Relaxed structures from a DFT study of these cases:
- a regular C-C bond with added O near the interface of SiO2 on the polar faces of 4H-SiC (model 4)
- a regular C-C bond near the interface of SiO2 on the polar faces of 4H-SiC (model 4)

They can include metastable forms and reference structures, such as a clean host or a free molecule. Learned potentials proposed many of the starting structures, and made any amorphous part.

A periodic cell (C92H8O63Si118, charge +2), relaxed in HSE06:
281
Lattice="11.0972 0 0 -0.4268 11.089 0 -0.2095 -0.4619 25.8273" pbc="T T T"
C 10.209 9.216 0.571
C 1.639 0.397 0.735
C 9.733 1.128 0.736
C 6.704 1.922 0.704
C 0.756 3.334 0.732
C 8.879 4.128 0.662
C 7.168 9.967 0.677
C 5.917 4.717 0.824
C 2.941 5.537 0.801
C -0.045 6.285 0.784
C 8.043 7.033 0.81
C 5.064 7.739 0.846
C 2.179 8.568 0.78
C 4.174 10.669 0.766
C 3.764 2.577 0.853
Si 6.312 0.155 1.263
Si 8.445 2.378 1.305
Si 1.678 6.795 1.322
Si 9.766 7.524 1.322
Si 0.799 9.75 1.324
Si 8.913 10.461 1.26
Si 3.343 0.844 1.393
Si 0.346 1.612 1.359
Si 2.473 3.82 1.371
Si 10.589 4.573 1.354
Si 7.622 5.307 1.389
Si 4.642 6.007 1.376
Si 6.766 8.244 1.388
Si 5.441 3.059 1.533
Si 3.837 8.975 1.531
C 6.349 0.131 3.207
C 8.468 2.352 3.225
C 1.663 6.793 3.239
C 9.765 7.527 3.233
C 0.795 9.729 3.232
C 8.91 10.464 3.191
C 3.353 0.85 3.286
C 0.362 1.602 3.252
C 2.489 3.815 3.276
C 10.602 4.559 3.253
C 7.623 5.295 3.282
C 4.655 6.018 3.281
C 6.776 8.26 3.277
C 5.476 3.062 3.371
C 3.809 8.99 3.369
Si 9.748 1.106 3.84
Si -0.052 6.293 3.85
Si 10.183 9.243 3.85
Si 7.202 9.989 3.845
Si 1.641 0.367 3.872
Si 6.779 1.834 3.888
Si 3.758 2.576 3.919
Si 0.783 3.326 3.876
Si 8.904 4.063 3.876
Si 5.924 4.799 3.918
Si 2.932 5.544 3.871
Si 8.061 7.027 3.872
Si 5.086 7.744 3.915
Si 2.075 8.502 3.888
Si 4.23 10.731 3.898
C 1.649 0.371 5.773
C 9.753 1.105 5.751
C 6.78 1.837 5.789
C 3.777 2.579 5.804
C 0.791 3.32 5.773
C 8.908 4.055 5.772
C 5.925 4.798 5.802
C 2.933 5.541 5.769
C -0.056 6.284 5.751
C 8.056 7.021 5.768
C 5.076 7.754 5.796
C 2.074 8.503 5.777
C 10.185 9.246 5.75
C 7.202 9.987 5.753
C 4.226 10.728 5.791
Si 8.059 0.61 6.397
Si 5.071 1.356 6.417
Si 2.072 2.098 6.406
Si 10.185 2.824 6.394
Si 7.209 3.563 6.403
Si 4.211 4.306 6.398
Si 1.22 5.048 6.375
Si 9.336 5.784 6.377
Si 6.351 6.524 6.401
Si 3.359 7.265 6.388
Si 0.364 8.01 6.378
Si 8.478 8.752 6.372
Si 5.504 9.487 6.395
Si 2.51 10.23 6.386
Si 10.609 10.969 6.376
C -0.054 -0.114 8.281
C 8.06 0.61 8.307
C 5.075 1.35 8.336
C 2.086 2.107 8.319
C 10.191 2.822 8.311
C 7.213 3.562 8.312
C 4.218 4.299 8.3
C 1.222 5.045 8.27
C 9.33 5.782 8.276
C 6.339 6.522 8.293
C 3.358 7.261 8.285
C 0.364 8.01 8.279
C 8.474 8.751 8.273
C 5.505 9.483 8.304
C 2.514 10.23 8.287
Si 1.658 0.376 8.882
Si 9.761 1.097 8.926
Si 6.791 1.841 8.922
Si 3.798 2.587 8.929
Si 0.795 3.339 8.922
Si 8.923 4.063 8.918
Si 5.926 4.795 8.89
Si 2.928 5.528 8.879
Si -0.059 6.273 8.871
Si 8.046 7.02 8.87
Si 5.062 7.758 8.901
Si 2.08 8.499 8.876
Si 10.178 9.252 8.874
Si 7.212 9.977 8.919
Si 4.221 10.699 8.914
C 8.037 7.023 10.744
C 1.667 0.385 10.775
C 9.761 1.088 10.842
C 6.802 1.84 10.849
C 0.798 3.344 10.836
C 8.926 4.068 10.834
C 5.925 4.792 10.798
C 2.929 5.511 10.76
C -0.058 6.274 10.752
C 5.06 7.752 10.804
C 2.078 8.498 10.761
C 10.177 9.258 10.757
C 7.21 9.981 10.834
C 4.229 10.678 10.837
C 3.823 2.576 10.91
Si 1.652 6.762 11.334
Si 9.755 7.519 11.308
Si 0.792 9.738 11.34
Si 3.379 0.815 11.369
Si 0.372 1.608 11.412
Si 5.556 3.081 11.392
Si 7.636 5.311 11.392
Si 4.618 6.021 11.37
Si 6.776 8.252 11.412
Si 6.36 0.112 11.456
Si 8.52 2.347 11.472
Si 2.503 3.814 11.464
Si 10.62 4.595 11.485
Si 3.76 8.942 11.459
Si 8.914 10.444 11.501
C 9.729 7.513 13.123
O 5.862 3.176 13.214
C 4.599 5.966 13.24
C 1.653 6.759 13.173
C 0.764 9.746 13.18
C 3.288 0.659 13.348
C 0.361 1.612 13.274
C 7.601 5.328 13.277
C 6.77 8.256 13.307
C 6.322 0.168 13.368
C 8.531 2.363 13.401
C 2.413 3.883 13.394
C 3.733 8.885 13.438
C 10.592 4.646 13.483
C 8.905 10.413 13.533
Si 8.109 7.044 13.821
Si 1.511 0.293 13.899
C 3.445 1.869 13.886
Si 5.922 4.852 13.853
Si 2.874 5.609 13.891
Si -0.03 6.499 13.924
Si 5.107 7.655 13.913
Si 1.85 8.435 13.936
Si 10.298 9.075 13.937
Si 9.792 1.093 13.997
Si 6.871 1.857 13.987
Si 0.719 3.331 13.996
Si 8.865 4.147 14.01
Si 4.245 10.578 13.977
Si 7.134 9.942 14.061
C 3.309 3.058 14.312
C 0.341 8.015 15.153
H 3.691 3.419 15.259
O 8.444 6.984 15.427
O 1.423 0.424 15.527
O 5.677 4.832 15.456
O 2.821 5.573 15.516
O 5.401 7.426 15.512
O 10.009 1.181 15.629
O 6.827 2.03 15.583
O 0.762 3.029 15.62
O 8.612 4.356 15.624
O 4.223 10.593 15.597
O 6.732 9.863 15.672
Si 0.405 1.534 16.2
H 0.33 8.056 16.234
Si 8.484 5.746 16.484
Si 5.625 6.139 16.487
Si 5.43 10.202 16.63
Si 2.886 5.552 17.142
Si 6.673 1.903 17.218
O 7.053 5.962 17.258
O 9.811 5.745 17.374
O 6.21 0.403 17.499
O 5.461 2.903 17.541
O 1.442 6.158 17.544
O 4.343 6.239 17.463
O 0.538 1.457 17.77
O 4.855 9.207 17.772
O 3.16 4.13 17.856
O 7.967 2.058 18.178
Si -0.029 6.235 18.257
O -0.388 7.781 18.572
Si 4.42 3.451 18.653
O 10.474 10.392 19.139
Si 0.206 0.88 19.246
Si 4.552 9.621 19.338
O 3.7 2.284 19.443
O 3.916 -0.256 19.474
O 0.039 5.25 19.549
Si -0.046 8.964 19.628
O 5.351 4.322 19.662
O 1.556 9.004 19.75
O 10.069 1.787 19.784
Si 8.452 1.985 19.758
O 5.943 9.989 20.001
O 1.558 0.95 20.128
Si 3.178 0.983 20.201
O 2.226 6.47 20.233
O 3.995 8.361 20.182
O 7.878 3.396 20.345
Si 2.496 8.023 20.628
O 7.901 0.776 20.693
Si 6.409 3.912 20.845
Si 1.062 5.461 20.773
O 8.245 9.311 20.956
O 10.551 8.501 21.091
Si 7.039 10.358 21.092
O 1.78 4.162 21.417
O 5.783 2.62 21.574
O 8.551 6.777 21.734
O 3.631 1.121 21.756
O 6.53 5.165 21.849
Si 9.133 8.282 21.815
O 0.365 6.191 22.033
O 2.117 8.215 22.201
Si 4.563 2.194 22.521
O 6.518 10.083 22.605
Si 7.466 6.122 22.75
O 3.786 3.548 22.937
Si 2.428 4.381 22.909
Si 1.362 7.03 23.03
O 2.579 5.96 23.304
O 6.615 7.392 23.379
O 9.182 8.58 23.418
Si 6.227 8.956 23.742
O 5.197 1.581 23.887
O 8.203 5.182 23.891
O 4.624 9.042 23.974
O 0.958 1.43 24.137
O 7.651 2.558 24.073
O 10.117 3.291 24.115
O 1.486 3.91 24.105
O -0.021 10.063 24.099
O 2.96 -0.332 24.173
O 0.32 7.473 24.184
Si 10.368 8.687 24.526
Si 8.641 3.75 24.589
Si 1.461 0.012 24.703
Si 0.461 2.854 24.709
Si 6.265 2.292 24.876
Si 3.453 9.633 24.901
O 7.02 9.465 25.065
O 2.441 8.341 25.238
O 5.74 3.844 25.253
H 9.535 0.681 25.465
H 2.763 5.082 25.538
H -0.254 5.811 25.517
H 7.797 6.561 25.546
H 3.625 2.124 25.588
H 4.79 7.288 25.582

A periodic cell (C92H8O63Si118, charge +1, net moment 1 μB), relaxed in HSE06:
281
Lattice="11.0972 0 0 -0.4268 11.089 0 -0.2095 -0.4619 25.8273" pbc="T T T"
C 10.206 9.215 0.569
C 1.636 0.396 0.734
C 9.729 1.127 0.736
C 6.699 1.921 0.703
C 0.752 3.333 0.731
C 8.874 4.126 0.661
C 7.166 9.964 0.682
C 5.912 4.716 0.822
C 2.936 5.536 0.8
C -0.049 6.284 0.782
C 8.038 7.033 0.809
C 5.061 7.739 0.847
C 2.176 8.566 0.779
C 4.17 10.668 0.765
C 3.76 2.577 0.852
Si 6.308 0.153 1.267
Si 8.44 2.376 1.308
Si 1.674 6.794 1.324
Si 9.762 7.524 1.323
Si 0.796 9.749 1.326
Si 8.91 10.46 1.264
Si 3.34 0.844 1.395
Si 0.341 1.611 1.361
Si 2.469 3.819 1.373
Si 10.584 4.573 1.355
Si 7.617 5.306 1.389
Si 4.637 6.006 1.377
Si 6.763 8.242 1.394
Si 5.436 3.059 1.534
Si 3.833 8.974 1.534
C 6.345 0.131 3.207
C 8.463 2.352 3.224
C 1.659 6.794 3.238
C 9.759 7.528 3.231
C 0.79 9.729 3.231
C 8.905 10.463 3.191
C 3.349 0.85 3.285
C 0.357 1.601 3.251
C 2.484 3.815 3.274
C 10.597 4.559 3.251
C 7.617 5.296 3.279
C 4.651 6.019 3.28
C 6.771 8.26 3.278
C 5.471 3.062 3.369
C 3.804 8.99 3.368
Si 9.743 1.106 3.844
Si 1.636 0.367 3.877
Si 6.774 1.834 3.893
Si 3.753 2.576 3.923
Si 0.778 3.326 3.879
Si 8.898 4.063 3.878
Si 5.919 4.8 3.921
Si 2.928 5.544 3.874
Si -0.058 6.294 3.852
Si 8.057 7.028 3.876
Si 5.081 7.745 3.92
Si 2.07 8.503 3.892
Si 10.178 9.243 3.854
Si 7.197 9.989 3.851
Si 4.225 10.732 3.904
C 9.747 1.105 5.748
C -0.062 6.286 5.747
C 10.179 9.248 5.749
C 1.644 0.372 5.771
C 6.774 1.838 5.788
C 3.772 2.579 5.802
C 0.785 3.32 5.77
C 8.901 4.057 5.768
C 5.92 4.799 5.799
C 2.928 5.543 5.766
C 8.051 7.023 5.766
C 5.071 7.757 5.795
C 2.067 8.506 5.774
C 7.195 9.988 5.753
C 4.22 10.73 5.791
Si 8.052 0.611 6.403
Si 5.064 1.356 6.427
Si 2.068 2.099 6.412
Si 10.178 2.825 6.395
Si 7.202 3.564 6.408
Si 4.205 4.306 6.402
Si 1.214 5.05 6.375
Si 9.33 5.785 6.379
Si 6.345 6.526 6.405
Si 3.353 7.269 6.39
Si 0.358 8.012 6.381
Si 8.472 8.754 6.378
Si 5.496 9.491 6.406
Si 2.505 10.233 6.395
Si 10.605 10.971 6.383
C -0.057 -0.11 8.28
C 8.053 0.611 8.307
C 5.068 1.351 8.338
C 2.08 2.11 8.315
C 10.18 2.822 8.301
C 7.205 3.562 8.309
C 4.212 4.299 8.296
C 1.215 5.048 8.262
C 9.323 5.783 8.273
C 6.334 6.524 8.291
C 3.353 7.267 8.278
C 0.357 8.013 8.276
C 8.469 8.754 8.273
C 5.495 9.49 8.31
C 2.508 10.235 8.288
Si 1.657 0.382 8.902
Si 9.756 1.097 8.931
Si 6.782 1.84 8.932
Si 3.791 2.586 8.947
Si 0.784 3.339 8.914
Si 8.915 4.063 8.92
Si 5.918 4.796 8.894
Si 2.922 5.535 8.871
Si -0.065 6.276 8.872
Si 8.04 7.022 8.874
Si 5.056 7.762 8.905
Si 2.074 8.505 8.88
Si 10.175 9.257 8.881
Si 7.203 9.98 8.929
Si 4.208 10.707 8.944
C 2.921 5.524 10.739
C -0.065 6.276 10.746
C 8.033 7.025 10.742
C 1.669 0.397 10.777
C 9.754 1.09 10.839
C 6.792 1.837 10.849
C 0.78 3.345 10.811
C 8.917 4.068 10.829
C 5.92 4.793 10.792
C 5.054 7.753 10.8
C 2.072 8.504 10.755
C 10.176 9.264 10.757
C 7.203 9.983 10.836
C 3.813 2.588 10.905
C 4.208 10.694 10.858
Si 1.646 6.769 11.33
Si 9.753 7.524 11.308
Si 0.795 9.755 11.347
Si 0.371 1.607 11.412
Si 5.544 3.082 11.397
Si 2.485 3.826 11.423
Si 7.628 5.311 11.394
Si 4.61 6.021 11.366
Si 6.769 8.253 11.414
Si 6.344 0.108 11.473
Si 3.363 0.844 11.495
Si 8.511 2.345 11.474
Si 10.613 4.596 11.481
Si 3.753 8.948 11.465
Si 8.91 10.446 11.505
C 9.73 7.522 13.121
O 5.891 3.175 13.19
C 4.591 5.948 13.233
C 1.649 6.762 13.163
C 0.782 9.771 13.184
C 0.366 1.613 13.27
C 2.38 3.889 13.319
C 7.593 5.326 13.277
C 6.766 8.249 13.306
C 6.321 0.148 13.383
C 3.346 0.711 13.412
C 8.529 2.356 13.398
C 3.736 8.854 13.425
C 10.584 4.647 13.474
C 8.909 10.411 13.528
Si 5.906 4.83 13.847
Si 8.108 7.043 13.816
Si 1.597 0.335 13.893
Si 2.86 5.587 13.876
Si -0.029 6.501 13.916
Si 5.098 7.641 13.903
Si 1.857 8.437 13.919
Si 10.317 9.09 13.928
Si 9.804 1.09 13.99
Si 6.866 1.838 13.985
Si 0.718 3.327 13.976
Si 8.86 4.142 14.001
Si 4.189 10.569 13.966
C 3.281 3.103 14.091
Si 7.134 9.938 14.059
C 3.695 1.888 14.29
C 0.348 8.015 15.144
H 4.277 1.692 15.188
O 8.443 6.982 15.424
O 1.416 0.42 15.528
O 5.687 4.817 15.452
O 2.792 5.564 15.499
O 5.396 7.415 15.506
O 10.008 1.187 15.625
O 6.864 2.022 15.586
O 0.76 3.038 15.604
O 8.617 4.354 15.62
O 4.233 10.482 15.598
O 6.772 9.845 15.682
Si 0.412 1.539 16.179
H 0.34 8.063 16.224
Si 8.479 5.742 16.475
Si 5.622 6.121 16.471
Si 5.451 10.158 16.617
Si 2.882 5.512 17.113
Si 6.682 1.877 17.209
O 7.05 5.957 17.254
O 9.8 5.745 17.38
O 4.337 6.205 17.446
O 6.193 0.382 17.479
O 1.445 6.127 17.546
O 5.487 2.891 17.55
O 0.532 1.471 17.759
O 4.904 9.174 17.792
O 3.154 4.107 17.866
O 7.97 2.014 18.187
Si -0.027 6.226 18.243
Si 4.428 3.441 18.638
O -0.372 7.777 18.564
O 10.484 10.391 19.131
Si 0.214 0.883 19.226
Si 4.564 9.614 19.335
O 3.727 2.273 19.448
O 3.915 -0.272 19.457
O 0.031 5.255 19.552
Si -0.039 8.962 19.617
O 5.351 4.318 19.66
O 10.078 1.78 19.788
Si 8.46 1.972 19.759
O 1.562 9.003 19.757
O 5.933 10.014 20.027
O 1.568 0.949 20.111
Si 3.187 0.971 20.186
O 2.23 6.469 20.242
O 4.003 8.36 20.194
O 7.879 3.385 20.339
Si 2.503 8.021 20.631
O 7.922 0.774 20.72
Si 6.41 3.905 20.834
Si 1.059 5.463 20.769
O 8.235 9.297 20.957
O 10.549 8.5 21.08
Si 7.044 10.36 21.105
O 1.771 4.16 21.415
O 5.785 2.62 21.579
O 3.638 1.103 21.746
O 8.557 6.769 21.735
O 6.535 5.158 21.843
Si 9.136 8.276 21.809
O 0.365 6.192 22.034
O 2.122 8.213 22.206
Si 4.56 2.183 22.513
O 6.53 10.083 22.62
Si 7.468 6.115 22.745
O 3.772 3.531 22.933
Si 2.42 4.375 22.904
Si 1.364 7.028 23.029
O 2.579 5.953 23.303
O 6.616 7.386 23.375
O 9.186 8.576 23.413
Si 6.229 8.95 23.746
O 5.192 1.576 23.884
O 8.202 5.177 23.89
O 4.625 9.039 23.976
O 0.962 1.43 24.137
O 7.645 2.554 24.073
O 10.111 3.279 24.115
O 1.474 3.913 24.101
O -0.023 10.062 24.098
O 2.959 -0.337 24.172
O 0.322 7.472 24.184
Si 10.368 8.684 24.526
Si 8.636 3.744 24.59
Si 1.46 0.01 24.704
Si 0.457 2.851 24.71
Si 6.258 2.288 24.875
Si 3.452 9.63 24.902
O 7.022 9.451 25.07
O 2.442 8.338 25.238
O 5.733 3.842 25.25
H 9.53 0.679 25.464
H 2.757 5.082 25.537
H -0.258 5.81 25.515
H 7.79 6.563 25.545
H 3.619 2.125 25.587
H 4.788 7.287 25.582

A periodic cell (C92H8O63Si118), relaxed in HSE06:
281
Lattice="11.0972 0 0 -0.4268 11.089 0 -0.2095 -0.4619 25.8273" pbc="T T T"
C 10.215 9.211 0.566
C 1.644 0.392 0.731
C 9.737 1.123 0.733
C 6.709 1.917 0.701
C 0.76 3.329 0.727
C 8.883 4.122 0.661
C 7.174 9.96 0.681
C 3.768 2.573 0.847
C 5.921 4.713 0.82
C 2.945 5.533 0.795
C -0.042 6.281 0.778
C 8.046 7.03 0.807
C 5.069 7.735 0.844
C 2.185 8.562 0.776
C 4.179 10.664 0.762
Si 6.317 0.15 1.268
Si 8.449 2.373 1.31
Si 1.681 6.79 1.323
Si 9.77 7.52 1.325
Si 0.804 9.744 1.326
Si 8.918 10.456 1.266
Si 3.348 0.84 1.394
Si 0.349 1.607 1.36
Si 2.478 3.816 1.371
Si 10.593 4.57 1.355
Si 7.626 5.303 1.391
Si 4.645 6.003 1.378
Si 6.771 8.239 1.396
Si 5.445 3.056 1.533
Si 3.841 8.97 1.533
C 6.352 0.128 3.204
C 0.364 1.598 3.246
C 8.471 2.35 3.221
C 10.603 4.558 3.247
C 1.664 6.791 3.233
C 9.766 7.524 3.229
C 0.796 9.724 3.226
C 8.912 10.46 3.189
C 3.356 0.845 3.279
C 2.491 3.812 3.268
C 7.626 5.293 3.276
C 4.658 6.016 3.276
C 6.777 8.257 3.277
C 5.479 3.059 3.364
C 3.811 8.985 3.364
Si 9.75 1.103 3.847
Si 1.643 0.361 3.875
Si 6.782 1.832 3.893
Si 3.76 2.573 3.92
Si 0.783 3.324 3.877
Si 8.905 4.061 3.882
Si 5.927 4.797 3.921
Si 2.933 5.542 3.873
Si -0.051 6.291 3.856
Si 8.063 7.025 3.881
Si 5.088 7.741 3.924
Si 2.076 8.499 3.894
Si 10.184 9.239 3.857
Si 7.204 9.986 3.855
Si 4.232 10.726 3.903
C 9.752 1.103 5.746
C -0.057 6.283 5.747
C 10.184 9.243 5.748
C 1.646 0.365 5.761
C 6.782 1.836 5.78
C 3.777 2.577 5.791
C 0.787 3.32 5.76
C 8.907 4.055 5.768
C 5.928 4.799 5.792
C 2.932 5.542 5.758
C 8.057 7.019 5.768
C 5.077 7.753 5.794
C 2.073 8.502 5.772
C 7.202 9.985 5.752
C 4.226 10.724 5.782
Si 8.057 0.609 6.408
Si 5.073 1.351 6.417
Si 2.066 2.094 6.398
Si 10.183 2.823 6.4
Si 7.207 3.562 6.413
Si 4.212 4.307 6.394
Si 1.221 5.047 6.378
Si 9.335 5.782 6.388
Si 6.35 6.523 6.413
Si 3.359 7.265 6.396
Si 0.364 8.009 6.388
Si 8.478 8.75 6.387
Si 5.502 9.487 6.409
Si 2.51 10.229 6.395
Si 10.607 10.967 6.385
C -0.059 -0.115 8.277
C 8.055 0.61 8.303
C 5.075 1.347 8.308
C 2.072 2.103 8.28
C 10.185 2.821 8.303
C 7.209 3.562 8.309
C 4.217 4.302 8.271
C 1.222 5.045 8.261
C 9.33 5.78 8.278
C 6.338 6.522 8.294
C 3.359 7.263 8.28
C 0.363 8.009 8.28
C 8.474 8.749 8.279
C 5.5 9.488 8.307
C 2.512 10.23 8.283
Si 1.655 0.381 8.89
Si 9.754 1.096 8.939
Si 6.78 1.841 8.941
Si 3.787 2.582 8.894
Si 0.793 3.334 8.917
Si 8.918 4.06 8.934
Si 5.918 4.792 8.909
Si 2.934 5.527 8.879
Si -0.057 6.27 8.883
Si 8.043 7.016 8.89
Si 5.061 7.762 8.918
Si 2.082 8.5 8.891
Si 10.18 9.253 8.893
Si 7.208 9.98 8.938
Si 4.215 10.711 8.938
C 2.938 5.511 10.744
C 1.662 0.394 10.758
C 9.747 1.092 10.844
C 6.781 1.843 10.837
C 3.792 2.576 10.762
C 0.793 3.342 10.813
C 8.923 4.065 10.838
C 5.911 4.785 10.79
C -0.052 6.269 10.753
C 8.036 7.014 10.757
C 5.057 7.765 10.809
C 2.081 8.495 10.764
C 10.184 9.258 10.769
C 7.209 9.982 10.839
C 4.213 10.704 10.843
Si 1.666 6.749 11.345
Si 9.762 7.514 11.319
Si 3.366 0.88 11.425
Si 0.367 1.607 11.409
Si 5.47 3.058 11.433
Si 2.525 3.785 11.416
Si 7.613 5.289 11.409
Si 4.624 6.027 11.386
Si 6.776 8.254 11.426
Si 0.811 9.757 11.351
Si 6.351 0.12 11.482
Si 8.485 2.345 11.488
Si 10.629 4.585 11.493
Si 3.759 8.975 11.476
Si 8.914 10.446 11.517
C 9.755 7.512 13.134
C 1.703 6.693 13.183
C 0.853 9.807 13.189
C 3.406 1.036 13.336
C 0.35 1.613 13.263
C 5.313 3.009 13.345
C 2.647 3.657 13.322
C 7.573 5.276 13.292
C 4.602 6.031 13.254
C 6.782 8.246 13.315
C 6.349 0.121 13.383
C 8.466 2.358 13.408
C 3.734 8.973 13.441
C 10.658 4.612 13.49
C 8.923 10.411 13.539
C 3.797 2.552 13.802
Si 8.105 7.018 13.811
Si 1.668 0.427 13.864
Si 5.818 4.779 13.868
Si 2.935 5.46 13.865
Si 0.007 6.482 13.92
Si 5.089 7.709 13.913
Si 1.904 8.426 13.91
Si 10.357 9.106 13.926
Si 9.781 1.106 13.996
Si 6.734 1.86 14.007
Si 0.862 3.282 13.962
Si 8.873 4.114 14.011
Si 4.187 10.751 13.97
Si 7.138 9.937 14.064
C 0.388 8.014 15.131
O 3.796 2.448 15.193
O 8.442 6.98 15.421
O 1.467 0.433 15.504
O 5.621 4.881 15.504
O 2.809 5.445 15.499
O 5.371 7.491 15.526
O 10.041 1.199 15.627
O 6.934 1.934 15.635
O 0.832 3.025 15.601
H 4.257 3.199 15.583
O 8.615 4.356 15.633
O 4.233 10.6 15.603
O 6.76 9.859 15.691
Si 0.455 1.535 16.163
H 0.394 8.074 16.211
Si 8.457 5.747 16.475
Si 5.597 6.198 16.484
Si 5.435 10.195 16.608
Si 2.887 5.501 17.109
Si 6.712 1.842 17.229
O 7.033 6.008 17.261
O 9.771 5.75 17.402
O 1.434 6.095 17.528
O 4.297 6.271 17.452
O 6.209 0.36 17.552
O 5.534 2.886 17.581
O 0.553 1.454 17.751
O 4.868 9.187 17.768
O 3.205 4.118 17.89
O 7.997 1.998 18.217
Si -0.032 6.214 18.231
O -0.352 7.77 18.563
Si 4.47 3.439 18.656
O 10.498 10.385 19.136
Si 0.235 0.878 19.217
Si 4.573 9.616 19.316
O 3.931 -0.268 19.477
O 3.756 2.284 19.477
O 0.039 5.252 19.55
Si -0.025 8.955 19.612
O 5.387 4.32 19.682
O 10.105 1.768 19.806
Si 8.486 1.958 19.776
O 1.575 9.004 19.756
O 5.95 9.988 20.016
O 1.585 0.95 20.109
Si 3.203 0.976 20.192
O 2.242 6.468 20.235
O 4.017 8.361 20.185
O 7.911 3.369 20.375
Si 2.519 8.02 20.621
O 7.941 0.757 20.735
Si 1.071 5.462 20.759
Si 6.439 3.893 20.852
O 8.246 9.28 20.953
O 10.564 8.493 21.078
Si 7.054 10.342 21.097
O 1.786 4.16 21.409
O 5.802 2.61 21.592
O 8.574 6.759 21.742
O 3.641 1.104 21.759
Si 9.152 8.267 21.807
O 6.555 5.144 21.865
O 0.38 6.186 22.029
O 2.138 8.209 22.2
Si 4.57 2.182 22.518
O 6.538 10.066 22.613
Si 7.487 6.109 22.756
O 3.784 3.533 22.935
Si 2.43 4.373 22.899
Si 1.377 7.026 23.022
O 2.59 5.951 23.302
O 6.63 7.377 23.382
O 9.198 8.573 23.41
Si 6.239 8.942 23.746
O 5.198 1.574 23.891
O 8.224 5.176 23.9
O 4.635 9.031 23.975
O 0.976 1.426 24.134
O 7.653 2.553 24.072
O 10.12 3.268 24.113
O 1.48 3.909 24.093
O -0.014 10.06 24.096
O 2.968 -0.343 24.17
O 0.333 7.47 24.177
Si 10.379 8.681 24.525
Si 8.649 3.738 24.595
Si 1.471 0.005 24.704
Si 0.468 2.846 24.708
Si 6.268 2.287 24.877
Si 3.462 9.625 24.902
O 7.03 9.45 25.068
O 5.745 3.841 25.247
O 2.449 8.335 25.233
H 9.537 0.674 25.462
H 2.767 5.08 25.532
H -0.252 5.808 25.511
H 7.798 6.561 25.545
H 3.628 2.12 25.582
H 4.799 7.283 25.579
